Relaxed structures: amorphous Si39B28P28Ba5 oxide

A learned potential made each cell by melting and quenching, and DFT then relaxed it at 0 K.

A cell of the glass, with its volume free (B9Ba2O64P9Si13), relaxed in r2SCAN+rVV10:
97
Lattice="11.1029 0 0 0 11.1029 0 0 0 11.1029" pbc="T T T"
O 1.518 0.848 0.241
O 2.173 7.117 0.334
O 4.287 9.02 0.437
O 6.387 0.681 0.577
O 1.924 9.559 0.709
O 10.837 5.768 0.821
O 10.723 10.402 0.971
O 8.93 8.736 1.068
P 1.061 10.734 1.123
Si 3.056 8.275 1.206
B 9.211 10.177 1.16
O 4.159 6.906 1.71
O 6.533 7.607 1.844
Si 8.133 7.905 2.183
Si 10.362 6.052 2.334
O 8.789 6.405 2.359
O 8.749 10.772 2.383
O 1.412 0.095 2.566
O 2.685 2.302 2.647
P 5.399 6.804 2.569
O 2.611 8.46 2.73
O 0.165 7.282 2.805
O 0.162 2.267 2.954
O 5.819 5.465 3.029
Ba 6.767 1.387 3.135
O 10.695 4.693 3.191
P 1.652 1.547 3.354
O 8.873 2.961 3.355
P 10.286 3.252 3.617
O 8.18 8.725 3.555
B 8.989 10.015 3.599
O 10.383 9.682 3.753
O 5.123 7.619 3.929
B 2.478 8.983 3.956
Si 11.068 8.29 4.071
O 3.54 9.715 4.452
O 1.409 8.661 4.725
O 1.592 1.237 4.783
O 8.498 10.771 4.785
Si 4.862 8.919 4.878
O 6.176 9.797 4.928
O 10.149 7.365 5.032
O 4.806 1.172 5.107
O 10.598 3.22 5.176
Ba 6.403 5.795 5.676
O 6.818 3.218 5.784
Si 7.563 9.933 5.799
O 0.571 5.41 6.041
O 8.183 8.498 6.315
P 0.047 4.097 6.368
O 4.595 8.328 6.378
P 4.401 1.101 6.506
Si 9.524 7.616 6.472
O 3.134 1.868 6.926
P 6.847 2.567 7.115
O 1.035 3.205 7.122
O 8.903 6.227 7.069
O 4.154 10.807 7.11
O 7.09 10.641 7.16
O 0.624 0.583 7.384
O 8.048 1.675 7.351
O 5.495 1.786 7.445
O 9.923 4.101 7.369
O 10.73 8.119 7.406
O 2.265 8.95 7.469
Si 3.851 9.249 7.493
Si 1.663 1.799 7.607
O 5.252 5.935 7.793
B 9.297 5.217 7.891
B 7.928 0.314 8.019
O 9.241 10.845 8.129
O 6.837 3.661 8.217
Si 0.918 8.546 8.248
Si 10.725 0.019 8.579
O 4.411 9.049 8.963
O 1.336 7.209 9.128
O 0.398 9.781 9.137
O 1.952 1.862 9.232
O 9.003 5.244 9.207
O 7.251 0.615 9.301
Si 5.074 5.897 9.335
B 6.785 3.887 9.596
O 3.411 5.848 9.663
O 10.867 1.115 9.773
B 1.071 1.318 10.131
B 9.057 4.152 10.086
O 5.749 4.589 10.088
P 2.073 6.337 10.15
O 5.645 7.156 10.187
O 7.889 3.52 10.349
O 1.211 5.051 10.274
Si 5.264 8.719 10.301
O 6.607 9.6 10.41
O 10.262 3.862 10.659
P 7.199 11.046 10.682
B 0.013 4.879 10.979
O 8.661 10.833 11.078

A cell of the glass, with its volume free (B10BaO67P10Si13), relaxed in r2SCAN+rVV10:
101
Lattice="11.2816 0 0 0 11.2816 0 0 0 11.2816" pbc="T T T"
P 5.225 3.678 0.024
P 2.422 4.382 0.143
O 4.163 7.497 0.11
O 3.731 3.317 0.162
Si 10.997 9.339 0.488
Si 8.254 10.491 0.539
O 0.989 10.368 0.589
O 3.073 0.292 1.016
B 4.849 8.208 1.01
O 0.433 2.09 1.124
O 7.723 9.061 1.121
O 4.594 9.54 1.201
O 5.956 3.314 1.31
O 9.839 3.828 1.424
O 2.192 4.873 1.493
O 8.253 0.286 1.699
O 5.878 7.607 1.737
O 5.438 0.817 1.872
Si 4.312 10.946 1.905
P 10.713 2.839 2.045
O 10.763 8.751 1.951
P 6.978 8.521 2.396
B 8.563 1.36 2.458
Si 6.017 2.181 2.518
O 9.879 1.65 2.719
O 7.551 2.111 2.968
O 7.975 7.472 2.993
O 0.372 3.306 3.192
O 6.484 9.558 3.292
O 3.783 10.794 3.418
Si 10.901 8.931 3.539
O 5.17 2.741 3.751
O 2.79 6.698 3.885
O 2.807 2.145 4.003
O 3.537 4.513 4.011
O 1.163 8.808 3.975
O 10.195 10.311 3.978
O 0.777 0.456 4.061
B 2.455 5.377 4.078
O 10.106 7.711 4.249
B 0.17 4.176 4.265
B 10.781 0.155 4.491
O 1.205 5.047 4.498
O 8.719 5.718 4.5
P 8.634 7.225 4.455
P 3.906 3.122 4.592
Si 2.288 7.958 4.746
P 3.991 10.461 4.946
Si 1.896 1.196 4.965
O 10.333 4.055 4.98
O 3.581 8.945 4.984
O 10.173 0.826 5.517
O 7.922 7.947 5.51
O 5.295 10.668 5.547
O 2.841 0.009 5.589
B 9.355 4.887 5.592
O 4.062 2.989 6.026
O 1.143 2.026 6.126
O 8.232 4.038 6.129
O 6.033 5.393 6.182
O 1.896 7.409 6.21
O 9.879 5.74 6.651
Si 11.027 1.452 6.76
P 7.042 4.629 6.917
Ba 5.641 8.039 6.928
O 0.837 9.393 6.89
B 1.227 8.093 7.174
O 10.212 2.509 7.623
O 0.146 0.227 7.725
O 6.44 3.384 7.683
B 0.119 10.167 7.781
O 7.704 5.491 8.083
O 3.775 9.526 8.121
Si 9.345 5.744 8.165
O 0.879 7.468 8.338
O 6.529 0.898 8.596
O 6.897 9.668 8.602
O 10.659 9.568 8.754
Si 6.825 2.457 8.935
O 4.839 6.671 8.897
O 9.593 7.147 8.925
Si 9.875 2.999 9.135
O 9.996 4.606 9.115
Si 10.905 8.025 9.206
B 3.818 10.144 9.23
P 6.42 10.819 9.362
O 8.313 2.628 9.452
O 4.952 10.776 9.876
O 2.671 10.297 10.11
O 10.748 2.247 10.219
O 5.788 2.819 10.177
Si 4.329 6.297 10.29
O 2.912 5.43 10.387
O 1.567 1.179 10.538
O 1.375 3.564 10.695
O 7.249 11.062 10.678
O 11.276 8.108 10.78
B 0.642 2.303 10.981
O 5.388 5.159 11.052
P 2.079 11.203 11.175
O 9.731 10.215 11.274

A cell of the glass, with its volume free (B9Ba2O64P9Si13), relaxed in r2SCAN+rVV10:
97
Lattice="11.0729 0 0 0 11.0729 0 0 0 11.0729" pbc="T T T"
Si 3.348 8.707 0.316
O 5.451 2.323 0.534
P 6.714 1.595 0.601
B 9.828 9.38 0.944
O 6.513 0.092 1.08
O 4.039 9.961 1.097
O 9.768 8.001 1.248
O 3.398 7.405 1.258
O 7.839 2.242 1.453
Ba 10.976 3.511 1.646
O 2.456 2.946 1.727
O 0.53 6.295 1.772
O 9.269 10.267 1.807
Si 5.339 10.422 1.95
P 10.352 6.924 2.171
O 9.266 5.831 2.407
O 7.12 6.958 2.361
O 7.241 4.407 2.503
O 3.475 5.123 2.494
O 6.07 9.068 2.496
Si 3.487 6.738 2.719
B 6.011 7.734 2.735
B 7.703 2.939 2.801
P 3.078 3.678 2.834
B 9.812 10.772 2.941
P 7.776 5.716 3.05
O 4.913 0.376 3.126
O 4.967 7.093 3.299
O 4.335 3.032 3.432
O 8.993 3.061 3.437
O 10.979 10.03 3.414
O 9.333 0.707 3.617
O 6.777 2.254 3.639
O 10.393 7.593 3.628
O 2.352 7.21 3.725
Si 5.288 1.777 3.869
O 2.061 3.841 4.044
B 9.622 1.992 4.194
O 0 2.28 4.166
P 10.867 8.878 4.411
O 7.901 5.903 4.506
Si 1.346 2.625 4.934
O 2.453 1.457 5.011
B 2.383 7.753 5.041
O 1.002 8.569 5.191
O 3.417 8.741 5.189
O 9.627 9.199 5.29
O 5.005 1.524 5.461
O 9.21 2.074 5.619
O 7.689 0.255 5.914
O 5.705 9.846 5.909
O 2.332 6.786 6.06
Si 3.568 1.242 6.177
Ba 9.545 4.764 6.157
B 8.405 1.39 6.41
O 1.068 3.27 6.407
Si 4.152 9.413 6.407
O 0.737 10.992 6.428
P 6.829 10.381 6.769
O 3.551 10.842 6.824
Si 9.306 8.945 6.887
O 7.294 4.392 7.12
O 7.682 9.135 7.107
O 9.903 7.541 7.219
O 3.292 2.272 7.379
Si 2.085 6.269 7.544
O 8.249 1.691 7.728
Si 2.156 3.377 7.675
O 2.8 4.832 7.669
O 4.454 8.518 7.699
O 9.832 10.188 7.776
P 0.161 10.935 7.764
O 0.504 6.013 7.852
O 6.351 0.052 8.043
O 10.855 1.224 8.324
P 6.51 4.333 8.392
B 10.532 6.844 8.387
O 6.014 2.785 8.552
Si 6.976 1.508 8.706
O 5.455 5.275 8.729
O 2.681 7.27 8.684
O 9.36 5.969 8.779
B 3.794 8.045 8.805
O 0.974 10.137 8.833
O 9.923 3.574 8.875
O 1.394 3.086 9.054
Si 11.029 2.427 9.431
O 10.963 7.738 9.41
O 7.657 4.346 9.606
P 9.171 4.72 9.658
O 4.2 8.485 10.029
Si 0.527 9.06 10.015
O 7.399 1.286 10.248
O 10.807 1.956 10.883
O 10.419 9.783 10.89
O 9.634 4.883 11.038
O 1.797 8.971 10.997

A cell of the glass, with its volume free (B9Ba2O64P9Si13), relaxed in r2SCAN+rVV10:
97
Lattice="11.012 0 0 0 11.012 0 0 0 11.012" pbc="T T T"
Si 7.636 9.147 0.03
O 0.41 10.228 0.095
Si 2.101 2.516 0.36
Si 8.554 6.402 0.405
O 5.036 7.828 0.495
O 2.445 8.662 0.576
Si 10.936 0.522 0.84
O 8.456 7.988 0.751
O 6.978 10.164 1.108
O 1.006 1.611 1.219
O 3.381 2.873 1.182
Ba 4.553 5.083 1.246
Si 3.867 8.627 1.276
Si 5.601 11.008 1.258
O 4.333 10.138 1.667
O 8.948 5.715 1.814
O 6.451 3.467 1.923
O 9.964 0.202 2.135
O 5.924 1.038 2.48
O 8.265 1.977 2.617
O 3.688 7.765 2.666
P 6.725 2.33 2.786
O 0.715 8.986 2.875
B 9.143 6.204 3.06
P 9.322 0.99 3.296
O 9.738 7.455 3.272
O 0.571 4.015 3.725
O 5.112 5.983 3.675
P 0.142 7.975 3.74
O 10.416 1.946 3.774
O 0.975 6.624 3.789
P 4.772 7.432 3.76
O 5.863 8.447 3.772
O 8.764 5.458 4.134
O 8.649 0.158 4.287
O 6.476 2.529 4.303
B 0.356 2.797 4.288
Si 0.946 5.277 4.709
O 3.843 7.627 5.078
O 0.009 8.426 5.233
O 4.174 3.579 5.257
O 1.043 2.476 5.425
O 2.375 5.111 5.376
Si 5.448 2.653 5.587
B 3.633 4.753 5.694
Si 9.196 5.771 5.678
Ba 6.968 9.721 5.725
O 10.771 5.388 5.803
O 5.044 1.129 6.022
O 8.934 7.342 5.992
O 0.95 0.126 6.385
O 4.356 5.624 6.516
P 4.348 7.189 6.514
P 0.588 1.511 6.618
O 10.024 1.893 6.589
P 10.05 8.381 6.557
O 8.294 4.923 6.656
O 9.301 9.656 6.663
O 6.281 3.282 6.785
O 5.683 7.738 6.801
O 3.199 7.715 7.407
O 3.769 10.317 7.443
Si 4.358 0.802 7.503
Si 7.441 3.996 7.622
B 9.267 1.857 7.71
O 10.779 7.789 7.68
O 3.382 1.997 7.813
O 0.986 2.204 7.922
O 8.424 2.806 8.13
Si 3.285 9.067 8.38
O 9.349 0.695 8.488
O 5.702 0.804 8.487
B 2.286 2.437 8.649
O 2.409 3.937 8.75
O 6.821 4.756 8.865
O 1.87 9.339 9.093
O 0.632 5.623 9.243
O 5.486 6.64 9.433
O 4.387 8.817 9.476
B 6.484 5.794 9.692
B 6.069 0.88 9.774
P 8.82 0.543 9.913
O 2.261 1.788 9.922
P 1.848 4.858 9.851
B 10.848 6.548 9.914
O 6.665 8.662 9.897
O 7.436 1.166 10.083
B 5.37 7.966 10.055
O 9.581 6.107 10.21
O 8.772 10.07 10.222
O 2.84 5.797 10.422
O 0.28 7.693 10.478
Si 1.265 8.96 10.549
O 5.274 0.726 10.848
O 9.793 1.253 10.849
O 7.124 5.824 10.936
O 1.235 3.913 10.951

A cell of the glass, with its volume free (B10BaO67P10Si13), relaxed in r2SCAN+rVV10:
101
Lattice="11.2221 0 0 0 11.2221 0 0 0 11.2221" pbc="T T T"
O 2.68 3.246 0.146
O 1.171 5.287 0.38
O 2.5 9.414 0.503
P 3.411 10.562 0.535
B 8.48 9.437 0.618
O 6.911 1.14 0.733
P 6.457 2.519 0.723
O 4.909 10.212 0.662
O 9.65 10.147 0.773
O 4.867 2.558 0.867
P 3.645 3.448 1.357
O 7.433 9.658 1.426
O 0.843 1.323 1.591
O 3.167 0.223 1.832
O 3.972 4.782 1.792
O 6.993 3.464 1.863
Si 5.929 9.765 1.879
B 9.991 10.727 1.98
P 2.056 1.227 2.371
O 9.423 0.625 2.472
O 2.956 2.547 2.496
O 9.582 7.845 2.516
O 5.43 8.336 2.458
O 0.892 7.846 2.621
O 10.892 10.012 2.792
O 3.479 7.153 2.923
P 10.741 8.485 3.124
O 5.849 10.81 3.094
P 7.055 3.32 3.446
B 4.587 7.799 3.359
Si 2.012 7.007 3.513
O 7.347 1.794 3.675
O 8.419 4.025 3.745
O 1.83 0.787 3.837
O 1.419 5.536 3.829
Si 8.764 0.978 3.903
O 5.87 3.826 4.103
O 3.894 10.514 4.346
B 5.261 10.609 4.304
O 10.905 4.189 4.623
O 4.886 7.997 4.722
O 10.788 8.462 4.7
O 8.482 10.811 4.652
O 9.632 1.979 4.832
B 0.444 5.282 4.779
O 2.021 7.809 4.925
Si 2.828 0.264 5.037
Si 9.463 3.588 4.963
O 5.963 10.433 5.438
O 3.602 1.546 5.594
Si 0.613 7.721 5.739
O 0.196 6.161 5.826
Si 7.524 10.326 5.858
B 3.171 2.739 6.1
O 1.984 10.661 6.127
O 4.04 3.747 6.158
P 4.656 7.725 6.233
O 8.789 4.086 6.321
O 4.096 6.299 6.29
O 7.975 8.871 6.299
O 1.864 2.921 6.504
O 3.651 8.729 6.843
O 6.258 4.774 6.931
O 8.095 6.575 6.866
O 7.652 0.243 7.017
Si 4.681 4.91 7.025
O 5.934 7.802 6.993
B 7.487 7.827 7.141
O 0.925 8.487 7.115
Si 7.825 5.04 7.221
Si 2.224 9.485 7.222
B 1.445 2.355 7.677
O 0.192 2.551 8.119
O 2.389 1.54 8.325
P 6.91 0.539 8.375
O 5.512 0.152 8.459
O 7.188 2.069 8.517
O 4.139 4.976 8.526
O 7.631 8.169 8.575
O 9.985 0.632 8.68
O 8.088 4.536 8.748
O 2.183 10.12 8.699
B 2.942 5.534 8.992
B 9.216 10.857 9.047
O 2.63 6.79 9.077
O 9.704 9.55 9.073
Si 2.083 0.382 9.411
O 2.013 4.474 9.352
O 9.842 7.107 9.389
P 8.894 8.231 9.428
O 7.859 11.012 9.394
Si 10.801 1.895 9.519
Si 7.957 3.126 9.508
O 0.681 0.719 10.099
O 9.335 2.541 10.05
O 3.273 0.312 10.566
O 0.345 3.117 10.568
Ba 0.892 7.695 10.602
O 6.839 3.372 10.714
P 1.444 4.115 10.743
O 8.334 8.487 10.863

A cell of the glass, with its volume free (B9Ba2O64P9Si13), relaxed in r2SCAN+rVV10:
97
Lattice="11.1493 0 0 0 11.1493 0 0 0 11.1493" pbc="T T T"
O 5.386 1.202 0.048
O 7.901 4.717 0.078
O 0.236 10.017 0.173
B 7.008 5.762 0.415
Si 10.365 9.011 0.734
O 10.1 5.374 1.046
O 3.772 5.721 0.965
Si 0.351 6.244 1.231
O 2.74 0.692 1.271
O 3.422 3.129 1.405
O 7.327 6.564 1.467
O 11.036 7.752 1.544
O 9.233 9.774 1.746
Ba 5.009 10.202 1.807
O 10.112 1.05 1.888
Si 4.086 4.516 1.987
O 5.675 4.352 2.115
P 3.235 1.757 2.2
O 1.181 5.689 2.471
O 4.848 7.581 2.489
P 9.375 11.105 2.53
B 7.678 6.301 2.756
O 7.898 0.375 2.891
O 4.421 1.402 3.014
B 6.686 4.054 2.984
O 1.968 2.185 3.088
O 7.554 5.055 3.33
O 6.824 2.784 3.427
O 3.412 4.779 3.441
O 8.213 7.355 3.469
Si 2.168 5.763 3.747
P 4.281 7.828 3.843
O 10.05 10.698 3.883
O 2.786 7.258 3.973
Si 7.463 1.495 4.079
B 1.488 1.542 4.187
O 10.063 6.098 4.177
B 9.354 7.265 4.201
O 4.293 9.254 4.261
O 0.305 1.973 4.662
O 2.179 0.524 4.793
O 8.833 1.92 4.8
O 5.102 6.869 4.843
O 9.847 8.32 4.924
O 1.289 5.307 5.033
O 6.531 0.618 5.062
Si 9.644 9.867 5.235
Si 10.856 5.409 5.403
Si 10.173 2.41 5.495
O 10.219 3.977 5.735
O 8.177 10.198 5.726
B 6.961 10.801 5.935
Si 2.643 0.323 6.315
P 5.19 6.927 6.436
O 10.716 10.39 6.356
O 3.766 1.442 6.655
O 10.586 6.317 6.698
O 6.1 8.177 6.657
O 3.134 10.01 6.681
O 3.747 7.416 6.813
O 10.235 1.638 6.945
O 6.014 2.638 6.882
O 5.6 5.666 7.007
O 1.304 8.162 7.049
O 6.239 10.466 7.027
O 1.353 0.695 7.291
P 10.976 0.357 7.426
Si 2.813 8.601 7.415
P 4.84 2.145 7.55
B 5.908 9.237 7.55
Si 0.381 7.053 7.751
O 3.967 3.236 8.321
O 1.246 5.887 8.439
O 5.155 1.068 8.688
O 8.046 7.736 8.72
O 5.331 9.073 8.742
O 10.612 0.017 8.795
O 10.602 7.869 8.816
O 2.97 8.742 8.997
B 3.12 2.963 9.365
P 9.245 7.52 9.499
B 4.209 9.063 9.642
O 3.542 6.059 9.661
O 2.174 3.824 9.808
Si 2.052 5.472 9.759
O 9.52 5.959 9.828
O 3.171 1.703 9.958
P 4.495 0.798 10.103
O 4.027 10.509 10.203
O 10.023 3.561 10.437
O 5.963 5.982 10.759
O 4.448 8.216 10.839
P 9.414 4.805 10.904
Si 4.461 6.591 10.896
O 9.293 8.248 10.859
Ba 0.492 1.279 10.952
O 1.184 6.018 11.015
